Relaxed surfaces of Co3Mn (Fm-3m)

Miller indices refer to the conventional cell with roughly a = 5.7 Å. A slab's termination, or an adsorbate's site, needn't be the most stable one. Unless it was free, the lattice is the bulk crystal's, which may come from another functional.

A (110) slab (15 Co and 5 Mn atoms, net moment 43.9 μB), relaxed in RPBE:
20
Lattice="4.0741 0 0 0 5.7617 0 0 0 22.4282" pbc="T T F"
Mn 0 0 6.974
Co 2.037 1.518 7.246
Co 2.037 4.244 7.246
Co 0 2.881 7.257
Co 2.037 0 9.099
Co 0 1.406 9.174
Mn 2.037 2.881 9.22
Co 0 4.356 9.174
Mn 0 0 11.214
Co 2.037 1.421 11.214
Co 0 2.881 11.214
Co 2.037 4.34 11.214
Mn 2.037 2.881 13.208
Co 2.037 0 13.329
Co 0 1.406 13.254
Co 0 4.356 13.254
Co 2.037 1.518 15.182
Co 0 2.881 15.171
Co 2.037 4.244 15.182
Mn 0 0 15.454

A (110) slab with O added as an adsorbate (30 Co, 10 Mn and 1 O atoms, net moment 87.9 μB), relaxed in RPBE with the first 24 atoms held:
41
Lattice="4.0741 5.7617 0 -4.0741 5.7617 0 0 0 22.4282" pbc="T T F"
Mn 0 0 5.724
Mn 0 5.762 5.724
Co 0 2.881 6.007
Co -2.037 4.244 5.996
Co 2.037 4.244 5.996
Co -2.037 7.279 5.996
Co 2.037 7.279 5.996
Co 0 8.642 6.007
Co -2.037 5.762 7.849
Co 2.037 5.762 7.849
Co 0 1.406 7.924
Co 0 4.356 7.924
Co 0 7.168 7.924
Co 0 10.117 7.924
Mn -2.037 2.881 7.97
Mn 2.037 2.881 7.97
Mn 0 0 9.964
Co 0 2.881 9.964
Co -2.037 4.34 9.964
Co 2.037 4.34 9.964
Mn 0 5.762 9.964
Co -2.037 7.183 9.964
Co 2.037 7.183 9.964
Co 0 8.642 9.964
Co 0.015 1.392 12.019
Mn 2.037 2.898 11.954
Co -0.015 4.369 12.019
Co -2.037 5.762 12.005
Co -0.015 7.154 12.019
Mn 2.037 8.626 11.954
Co 0.015 10.131 12.019
Co 2.037 5.762 12.082
Co 0 2.881 13.888
Co 2.037 4.285 13.928
Co 2.037 7.238 13.928
Co 0 8.643 13.888
Co -2.037 4.141 14.001
Co -2.037 7.382 14.001
Mn -4.012 5.762 14.3
Mn -0.062 5.762 14.3
O -2.037 5.762 15.033

A (110) slab with O added as an adsorbate (30 Co, 10 Mn and 1 O atoms, net moment 87.2 μB), relaxed in RPBE with the first 24 atoms held:
41
Lattice="4.0741 5.7617 0 -4.0741 5.7617 0 0 0 22.4282" pbc="T T F"
Mn 0 0 5.724
Mn 0 5.762 5.724
Co 0 2.881 6.007
Co -2.037 4.244 5.996
Co 2.037 4.244 5.996
Co -2.037 7.279 5.996
Co 2.037 7.279 5.996
Co 0 8.642 6.007
Co -2.037 5.762 7.849
Co 2.037 5.762 7.849
Co 0 1.406 7.924
Co 0 4.356 7.924
Co 0 7.168 7.924
Co 0 10.117 7.924
Mn -2.037 2.881 7.97
Mn 2.037 2.881 7.97
Mn 0 0 9.964
Co 0 2.881 9.964
Co -2.037 4.34 9.964
Co 2.037 4.34 9.964
Mn 0 5.762 9.964
Co -2.037 7.183 9.964
Co 2.037 7.183 9.964
Co 0 8.642 9.964
Mn -2.037 8.639 11.945
Co 0.004 1.414 11.994
Co 0.009 4.332 12.013
Co 0.001 7.173 12.005
Mn 2.038 8.638 11.977
Co 0.001 10.123 12.009
Co -2.034 5.757 12.051
Co 2.037 5.772 12.061
Co 2.029 4.239 13.894
Co -2.068 4.291 13.918
Co -1.985 7.255 13.903
Co 0.004 8.662 13.918
Co 0.019 2.907 14.036
Co 1.971 7.256 13.983
Mn -0.004 5.749 14.175
Mn 4.063 5.771 14.2
O -0.628 1.501 15.159

A (110) slab with O2H added as an adsorbate (30 Co, 1 H, 10 Mn and 2 O atoms, net moment 87.4 μB), relaxed in RPBE with the first 24 atoms held:
43
Lattice="4.0741 5.7617 0 -4.0741 5.7617 0 0 0 22.4282" pbc="T T F"
Mn 0 0 5.724
Mn 0 5.762 5.724
Co 0 2.881 6.007
Co -2.037 4.244 5.996
Co 2.037 4.244 5.996
Co -2.037 7.279 5.996
Co 2.037 7.279 5.996
Co 0 8.642 6.007
Co -2.037 5.762 7.849
Co 2.037 5.762 7.849
Co 0 1.406 7.924
Co 0 4.356 7.924
Co 0 7.168 7.924
Co 0 10.117 7.924
Mn -2.037 2.881 7.97
Mn 2.037 2.881 7.97
Mn 0 0 9.964
Co 0 2.881 9.964
Co -2.037 4.34 9.964
Co 2.037 4.34 9.964
Mn 0 5.762 9.964
Co -2.037 7.183 9.964
Co 2.037 7.183 9.964
Co 0 8.642 9.964
Mn 2.036 2.886 11.943
Co 0.002 1.399 12.013
Mn -2.034 2.888 11.966
Co -0.01 4.363 12.012
Co 0.001 7.165 11.995
Co 0.009 10.138 12.021
Co -2.044 5.742 12.084
Co 2.046 5.762 12.059
Co -0.002 2.891 13.903
Co 2.056 4.262 13.91
Co -2.038 7.294 13.907
Co 2.057 7.262 13.922
Co -0.004 8.596 13.87
Co -2.028 4.265 14.036
Mn 0.03 5.779 14.189
Mn -0.002 0.025 14.287
O -2.447 4.625 16.092
O -3.651 5.584 16.091
H 1.213 9.598 16.5

A (110) slab (30 Co and 10 Mn atoms, net moment 87.6 μB), relaxed in RPBE with the first 24 atoms held:
40
Lattice="4.0741 5.7617 0 -4.0741 5.7617 0 0 0 22.4282" pbc="T T F"
Mn 0 0 5.724
Mn 0 5.762 5.724
Co 0 2.881 6.007
Co -2.037 4.244 5.996
Co 2.037 4.244 5.996
Co -2.037 7.279 5.996
Co 2.037 7.279 5.996
Co 0 8.642 6.007
Co -2.037 5.762 7.849
Co 2.037 5.762 7.849
Co 0 1.406 7.924
Co 0 4.356 7.924
Co 0 7.168 7.924
Co 0 10.117 7.924
Mn -2.037 2.881 7.97
Mn 2.037 2.881 7.97
Mn 0 0 9.964
Co 0 2.881 9.964
Co -2.037 4.34 9.964
Co 2.037 4.34 9.964
Mn 0 5.762 9.964
Co -2.037 7.183 9.964
Co 2.037 7.183 9.964
Co 0 8.642 9.964
Co 0.001 1.407 12.004
Mn -2.036 2.882 11.958
Co 0.001 4.356 12.004
Co 0.001 7.169 12.003
Mn -2.035 8.643 11.959
Co 0.001 10.119 12.005
Co -2.035 5.761 12.079
Co 2.038 5.761 12.078
Co 0.003 2.882 13.921
Co -2.034 4.246 13.93
Co 2.041 4.245 13.931
Co -2.035 7.278 13.931
Co 2.041 7.28 13.93
Co 0.004 8.644 13.922
Mn -4.071 5.762 14.205
Mn 0.004 5.763 14.205
